Relaxed surfaces of Ge2ON2 (Cmc21)

Miller indices refer to the conventional cell with roughly a = 9.3 Å, b = 5.8 Å, c = 5.1 Å. A slab's termination, or an adsorbate's site, needn't be the most stable one. Unless it was free, the lattice is the bulk crystal's, which may come from another functional.

A (110) slab (12 Ge, 12 N and 6 O atoms), relaxed in r2SCAN:
30
Lattice="5.1237 0 0 0 5.4862 0 0 0 27.0266" pbc="T T F"
N 0.72 3.754 6.958
O 3.094 0.154 7.436
Ge 2.351 4.077 7.393
N 3.357 2.844 8.211
Ge 0.034 3.041 8.453
Ge 2.571 1.282 8.726
N 0.778 1.421 8.983
O 0.348 4.101 9.862
Ge 0.007 0.299 10.223
N 3.337 0.662 10.26
N 0.775 0.599 11.863
Ge 2.563 0.937 11.902
O 2.983 2.588 12.329
N 3.339 5.299 13.121
Ge 0.004 5.483 13.412
Ge 2.566 3.712 13.615
N 0.777 3.897 13.905
O 0.421 1.121 14.698
Ge 0.002 2.772 15.124
N 3.336 3.111 15.164
N 0.775 3.048 16.767
Ge 2.569 3.41 16.803
O 2.91 5.094 17.165
N 3.34 2.289 18.044
Ge 0.009 2.427 18.3
Ge 2.596 0.668 18.573
N 0.795 0.865 18.816
O 0.532 3.555 19.591
Ge 4.913 5.118 19.633
N 3.282 5.441 20.068

A (001) slab (24 Ge, 24 N and 12 O atoms), relaxed in r2SCAN with the first 30 atoms held:
60
Lattice="5.4862 0 0 -0.5923 9.8205 0 0 0 29.271" pbc="T T F"
Ge 1.858 0.102 11.301
Ge 1.527 3.293 11.301
Ge 4.304 5.012 11.301
Ge 3.974 8.204 11.301
O 3.178 3.73 11.719
O 0.138 8.64 11.719
N 1.263 1.653 12.074
N 0.404 4.517 12.074
N 3.71 6.563 12.074
N 2.851 9.428 12.074
Ge 0.92 1.617 13.863
Ge 0.589 4.808 13.863
Ge 3.367 6.527 13.863
Ge 3.036 9.718 13.863
O 4.756 1.18 14.281
O 1.716 6.091 14.281
N 2.043 0.393 14.635
N 1.184 3.257 14.635
N 4.49 5.303 14.635
N 3.631 8.167 14.635
Ge 1.858 0.102 16.425
Ge 1.527 3.293 16.425
Ge 4.304 5.012 16.425
Ge 3.974 8.204 16.425
O 3.178 3.73 16.843
O 0.138 8.64 16.843
N 1.263 1.653 17.197
N 0.404 4.517 17.197
N 3.71 6.563 17.197
N 2.851 9.428 17.197
N 5.122 3.836 5.569
N -0.061 4.057 6.595
O 1.856 5.946 8.35
Ge 3.716 6.725 8.303
Ge 2.794 9.481 8.31
O 4.64 1.278 8.443
Ge 0.678 4.929 8.965
Ge 0.687 1.549 9.067
N 1.962 0.404 9.506
N 1.189 3.25 9.489
N 4.547 5.374 9.514
N 3.545 8.196 9.516
Ge 0.816 1.582 18.964
Ge 0.615 4.755 19.041
Ge 3.399 6.577 18.985
Ge 2.988 9.7 19.008
O 4.612 1.281 19.314
O 1.764 6.031 19.436
N 1.901 0.288 19.687
N 4.475 5.267 19.738
N 1.217 3.186 19.803
N 3.672 8.193 19.763
Ge 1.934 2.64 21.456
Ge 3.875 5.279 21.472
Ge 1.356 9.695 21.5
Ge 3.872 8.284 21.679
O 3.226 3.735 21.959
O 0.063 8.741 22.076
N 2.923 9.69 22.223
N 3.566 6.656 22.424

A (010) slab (16 Ge, 16 N and 8 O atoms), relaxed in r2SCAN with the first 14 atoms held:
40
Lattice="5.1237 0 0 0 9.3298 0 0 0 25.4494" pbc="T T F"
Ge 2.554 1.633 11.093
Ge 2.554 7.697 11.093
N 0.765 1.944 11.243
N 0.765 7.386 11.243
N 3.327 1.944 12.725
N 3.327 7.386 12.725
Ge 5.116 1.633 12.874
Ge 5.116 7.697 12.874
O 0.411 0 13.372
O 2.973 4.665 13.483
Ge 2.554 3.032 13.98
Ge 2.554 6.298 13.98
N 0.765 2.721 14.13
N 0.765 6.609 14.13
N 3.218 1.765 6.978
Ge 4.872 7.415 6.951
O 0.356 9.139 7.24
Ge 4.841 1.398 7.431
O 2.889 4.641 7.698
Ge 2.551 2.957 8.148
Ge 2.602 6.342 8.15
N 0.781 6.634 8.338
N 0.752 2.58 8.38
N 3.3 2.753 9.864
N 3.319 6.567 9.874
Ge 5.096 3.041 9.99
Ge 0.008 6.293 9.958
O 0.417 4.661 10.489
O 2.995 9.327 10.611
N 3.331 2.579 15.606
Ge 5.034 6.042 15.606
N 3.312 6.539 15.643
Ge 0.017 2.825 15.825
O 0.389 4.525 16.29
Ge 2.32 1.369 16.529
O 3.068 9.176 16.696
N 0.694 1.673 17.019
N 0.607 7.223 17.099
Ge 2.869 7.452 17.286
N 5.015 7.745 17.856
